Relaxed structures: F-43m ZnS(111)B on P63/mmc GaSe(0001)

4 cells of ZnS(111)B on 4 of GaSe(0001), with [1-10] along [11-20]; the film is strained by −1.1% and −1.1% in the plane and +0.8% along its normal. The learned potential PET-MAD placed the film on the substrate, for up to three pairs of terminations. DFT then relaxed up to 6 Å on each side of the interface, with the rest of the substrate held and the rest of the film rigid, and the same atoms of each slab alone.

The interface (24 Ga, 32 S, 24 Se and 32 Zn atoms), relaxed in r2SCAN+rVV10:
112
Lattice="7.515 0 0 -3.7575 6.5082 0 0 0 60.48" pbc="T T F"
Se -0.001 2.173 7.193
Se 3.756 2.173 7.193
Se -1.88 5.427 7.193
Se 1.878 5.427 7.193
Ga 1.877 1.087 8.356
Ga 5.634 1.087 8.356
Ga -0.002 4.341 8.356
Ga 3.755 4.341 8.356
Ga 1.88 1.084 10.797
Ga 5.637 1.084 10.797
Ga 0.001 4.339 10.797
Ga 3.759 4.339 10.797
Se 0 2.169 11.958
Se 3.758 2.169 11.958
Se -1.879 5.423 11.958
Se 1.879 5.423 11.958
Se 1.879 1.085 15.218
Se 5.636 1.085 15.218
Se 0 4.339 15.218
Se 3.757 4.339 15.218
Ga 0 2.169 16.378
Ga 3.758 2.169 16.378
Ga -1.879 5.423 16.378
Ga 1.879 5.423 16.378
Ga 0 2.169 18.811
Ga 3.758 2.169 18.811
Ga -1.879 5.423 18.811
Ga 1.879 5.423 18.811
Se 1.879 1.085 19.97
Se 5.636 1.085 19.97
Se 0 4.339 19.97
Se 3.757 4.339 19.97
Se 0 2.169 23.23
Se 3.758 2.169 23.23
Se -1.879 5.423 23.23
Se 1.879 5.423 23.23
Ga 1.888 1.079 24.384
Ga 5.627 1.079 24.383
Ga 0 4.349 24.384
Ga 3.757 4.339 24.406
Ga 1.974 1.027 26.815
Ga 5.542 1.027 26.815
Ga 3.758 4.336 26.847
Ga 0 4.443 26.816
Se 0.001 2.164 27.778
Se 3.758 2.173 28.034
Se -1.884 5.417 28.034
Se 1.884 5.417 28.033
Zn -0.005 2.156 30.243
S -0.006 6.493 31.141
S -0.006 0.055 31.23
S -1.824 3.204 31.231
S 1.813 3.204 31.232
Zn 3.752 4.324 31.917
Zn 1.987 1.004 32.142
Zn 5.517 1.004 32.141
Zn -0.006 4.455 32.142
S 3.75 4.325 34.28
S 1.876 1.067 34.436
S 5.624 1.067 34.435
S -0.007 4.33 34.436
Zn -0.008 2.155 35.195
Zn 3.75 2.179 35.194
Zn -1.906 5.397 35.194
Zn 1.892 5.397 35.194
S -0.008 2.156 37.516
S 3.749 2.156 37.516
S -1.887 5.41 37.516
S 1.871 5.41 37.516
Zn 1.871 3.24 38.316
Zn 5.628 3.24 38.316
Zn -0.008 6.494 38.316
Zn 3.75 6.494 38.316
S 1.871 3.241 40.64
S 5.628 3.241 40.64
S -0.008 6.495 40.64
S 3.749 6.495 40.64
Zn 1.871 1.071 41.44
Zn 5.628 1.071 41.44
Zn -0.008 4.325 41.44
Zn 3.75 4.325 41.44
S 1.871 1.072 43.764
S 5.628 1.072 43.764
S -0.008 4.326 43.764
S 3.749 4.326 43.764
Zn -0.008 2.156 44.564
Zn 3.75 2.156 44.564
Zn -1.887 5.41 44.564
Zn 1.871 5.41 44.564
S -0.008 2.156 46.889
S 3.749 2.156 46.889
S -1.887 5.41 46.889
S 1.871 5.41 46.889
Zn 1.871 3.24 47.689
Zn 5.628 3.24 47.689
Zn -0.008 6.494 47.689
Zn 3.75 6.494 47.689
S 5.627 3.243 50.025
S 1.869 3.252 50.003
S -0.003 6.494 50.003
S 3.742 6.494 50.003
Zn 1.87 1.075 50.75
Zn 5.627 1.058 50.856
Zn 0.004 4.336 50.854
Zn 3.736 4.336 50.855
S 1.866 1.078 53.125
S 5.623 0.897 53.176
S 0.145 4.423 53.175
S 3.586 4.423 53.175
Zn -0.132 2.23 53.28
Zn 3.862 2.231 53.279
Zn -1.893 5.28 53.28

The strained slab of F-43m ZnS(111)B alone (32 S and 32 Zn atoms), relaxed in r2SCAN+rVV10:
64
Lattice="7.515 0 0 -3.7575 6.5082 0 0 0 36" pbc="T T F"
Zn -0.014 2.156 6.558
S -0.012 6.496 7.303
S -0.012 0.051 7.391
S -1.837 3.209 7.392
S 1.81 3.21 7.39
Zn 3.744 4.326 8.06
Zn 1.997 0.997 8.31
Zn 5.494 0.996 8.311
Zn -0.013 4.477 8.31
S 3.745 4.325 10.434
S 1.869 1.069 10.606
S 5.621 1.069 10.606
S -0.012 4.328 10.606
Zn -0.012 2.155 11.361
Zn 3.745 2.18 11.357
Zn -1.912 5.397 11.356
Zn 1.888 5.397 11.357
S -0.012 2.153 13.68
S 3.746 2.153 13.68
S -1.89 5.407 13.68
S 1.867 5.407 13.68
Zn 1.867 3.237 14.48
Zn 5.625 3.237 14.48
Zn -0.012 6.491 14.48
Zn 3.746 6.491 14.48
S 1.867 3.238 16.805
S 5.625 3.238 16.805
S -0.012 6.492 16.805
S 3.746 6.492 16.805
Zn 1.867 1.068 17.605
Zn 5.625 1.068 17.605
Zn -0.012 4.322 17.605
Zn 3.746 4.322 17.605
S 1.867 1.069 19.929
S 5.625 1.069 19.929
S -0.012 4.323 19.929
S 3.746 4.323 19.929
Zn -0.012 2.152 20.729
Zn 3.746 2.152 20.729
Zn -1.89 5.407 20.729
Zn 1.867 5.407 20.729
S -0.012 2.153 23.053
S 3.746 2.153 23.053
S -1.89 5.407 23.053
S 1.867 5.407 23.053
Zn 1.867 3.237 23.853
Zn 5.625 3.237 23.853
Zn -0.012 6.491 23.853
Zn 3.746 6.491 23.853
S 1.866 3.248 26.168
S 5.624 3.24 26.189
S -0.007 6.491 26.168
S 3.739 6.491 26.168
Zn 1.866 1.072 26.915
Zn 5.624 1.055 27.02
Zn 0 4.333 27.019
Zn 3.733 4.332 27.02
S 5.619 0.893 29.341
S 1.862 1.074 29.29
S 0.142 4.419 29.339
S 3.582 4.42 29.34
Zn -0.135 2.227 29.444
Zn 3.859 2.228 29.444
Zn -1.897 5.277 29.445

The interface (24 Ga, 32 S, 24 Se and 32 Zn atoms), relaxed in r2SCAN+rVV10:
112
Lattice="7.515 0 0 -3.7575 6.5082 0 0 0 61.44" pbc="T T F"
Se -0.001 2.173 6.615
Se 3.756 2.173 6.615
Se -1.88 5.427 6.615
Se 1.878 5.427 6.615
Ga 1.877 1.087 7.778
Ga 5.634 1.087 7.778
Ga -0.002 4.341 7.778
Ga 3.755 4.341 7.778
Ga 1.88 1.084 10.219
Ga 5.637 1.084 10.219
Ga 0.001 4.339 10.219
Ga 3.759 4.339 10.219
Se 0 2.169 11.38
Se 3.758 2.169 11.38
Se -1.879 5.423 11.38
Se 1.879 5.423 11.38
Se 1.879 1.085 14.64
Se 5.636 1.085 14.64
Se 0 4.339 14.64
Se 3.757 4.339 14.64
Ga 0 2.169 15.799
Ga 3.758 2.169 15.799
Ga -1.879 5.423 15.799
Ga 1.879 5.423 15.799
Ga 0 2.169 18.233
Ga 3.758 2.169 18.233
Ga -1.879 5.423 18.233
Ga 1.879 5.423 18.233
Se 1.879 1.085 19.392
Se 5.636 1.085 19.392
Se 0 4.339 19.392
Se 3.757 4.339 19.392
Se 0 2.169 22.652
Se 3.758 2.169 22.652
Se -1.879 5.423 22.652
Se 1.879 5.423 22.652
Ga 1.879 1.084 23.805
Ga 5.636 1.084 23.805
Ga 0 4.339 23.805
Ga 3.757 4.339 23.816
Ga 1.877 1.082 26.232
Ga 5.64 1.082 26.232
Ga 0 4.33 26.232
Ga 3.758 4.335 26.259
Se 0.001 2.163 27.385
Se 3.758 2.151 27.394
Se -1.865 5.425 27.395
Se 1.866 5.425 27.395
S 1.932 3.237 30.44
S 5.603 3.237 30.439
S 3.767 6.416 30.44
Zn 1.514 1.258 31.389
Zn 6.022 1.26 31.389
Zn 0.01 3.861 31.39
Zn 3.768 4.296 31.351
S 1.907 1.026 33.657
S 5.63 1.027 33.658
S 0.011 4.309 33.66
S 3.768 4.29 33.689
Zn 0.012 2.12 34.473
Zn 3.769 2.141 34.463
Zn -1.885 5.365 34.463
Zn 1.907 5.365 34.463
S 0.011 2.121 36.788
S 3.768 2.121 36.788
S -1.868 5.375 36.788
S 1.89 5.375 36.788
Zn 1.89 3.204 37.588
Zn 5.647 3.204 37.588
Zn 0.011 6.459 37.588
Zn 3.768 6.459 37.588
S 1.89 3.205 39.912
S 5.647 3.205 39.912
S 0.011 6.459 39.912
S 3.768 6.459 39.912
Zn 1.89 1.035 40.712
Zn 5.647 1.035 40.712
Zn 0.011 4.289 40.712
Zn 3.768 4.289 40.712
S 1.889 1.036 43.036
S 5.647 1.036 43.036
S 0.011 4.29 43.036
S 3.768 4.29 43.036
Zn 0.011 2.12 43.837
Zn 3.768 2.12 43.837
Zn -1.868 5.374 43.837
Zn 1.89 5.374 43.837
S 0.011 2.121 46.161
S 3.768 2.121 46.161
S -1.868 5.375 46.161
S 1.89 5.375 46.161
Zn 1.89 3.204 46.961
Zn 5.647 3.204 46.961
Zn 0.011 6.459 46.961
Zn 3.768 6.459 46.961
S 1.888 3.21 49.232
S 5.646 3.125 49.299
S 0.082 6.504 49.3
S 3.697 6.503 49.299
Zn 3.781 4.3 49.95
Zn 1.888 1.025 49.952
Zn -0.004 4.301 49.955
Zn 5.648 1.037 50.457
S 1.883 1.055 52.255
S 0.018 4.289 52.258
S 3.759 4.288 52.252
Zn -1.87 5.382 52.491
S 5.646 1.04 52.907
Zn 0.237 2.259 53.409
Zn 3.54 2.255 53.393
Zn 1.891 5.123 53.389
S 1.892 3.217 54.842

The strained slab of F-43m ZnS(111)B alone (32 S and 32 Zn atoms), relaxed in r2SCAN+rVV10:
64
Lattice="7.515 0 0 -3.7575 6.5082 0 0 0 38.4" pbc="T T F"
S 1.935 3.225 6.99
S 5.606 3.225 6.99
S 3.77 6.405 6.99
Zn 3.77 4.285 7.91
Zn 1.506 1.253 7.951
Zn 6.035 1.254 7.951
Zn 0.013 3.839 7.951
S 1.907 1.02 10.217
S 5.633 1.02 10.217
S 0.013 4.301 10.218
S 3.77 4.283 10.247
Zn 0.013 2.114 11.036
Zn 3.77 2.135 11.022
Zn -1.884 5.357 11.023
Zn 1.91 5.357 11.022
S 0.013 2.111 13.346
S 3.771 2.111 13.346
S -1.866 5.365 13.346
S 1.892 5.365 13.346
Zn 1.892 3.195 14.147
Zn 5.65 3.195 14.147
Zn 0.013 6.449 14.147
Zn 3.771 6.449 14.147
S 1.892 3.196 16.471
S 5.649 3.196 16.471
S 0.013 6.45 16.471
S 3.771 6.45 16.471
Zn 1.892 1.026 17.271
Zn 5.65 1.026 17.271
Zn 0.013 4.28 17.271
Zn 3.771 4.28 17.271
S 1.892 1.027 19.595
S 5.649 1.027 19.595
S 0.013 4.281 19.595
S 3.771 4.281 19.595
Zn 0.013 2.111 20.395
Zn 3.771 2.111 20.395
Zn -1.865 5.365 20.395
Zn 1.892 5.365 20.395
S 0.013 2.111 22.719
S 3.771 2.111 22.719
S -1.866 5.365 22.719
S 1.892 5.365 22.719
Zn 1.892 3.195 23.52
Zn 5.65 3.195 23.52
Zn 0.013 6.449 23.52
Zn 3.771 6.449 23.52
S 1.89 3.201 25.791
S 5.649 3.116 25.858
S 0.084 6.495 25.859
S 3.7 6.493 25.857
Zn 1.891 1.016 26.511
Zn -0.002 4.292 26.514
Zn 3.784 4.291 26.509
Zn 5.65 1.028 27.016
S 1.885 1.046 28.813
S 0.02 4.28 28.817
S 3.762 4.279 28.811
Zn -1.867 5.373 29.05
S 5.649 1.031 29.465
Zn 1.893 5.114 29.947
Zn 3.543 2.246 29.952
Zn 0.239 2.25 29.968
S 1.894 3.207 31.401
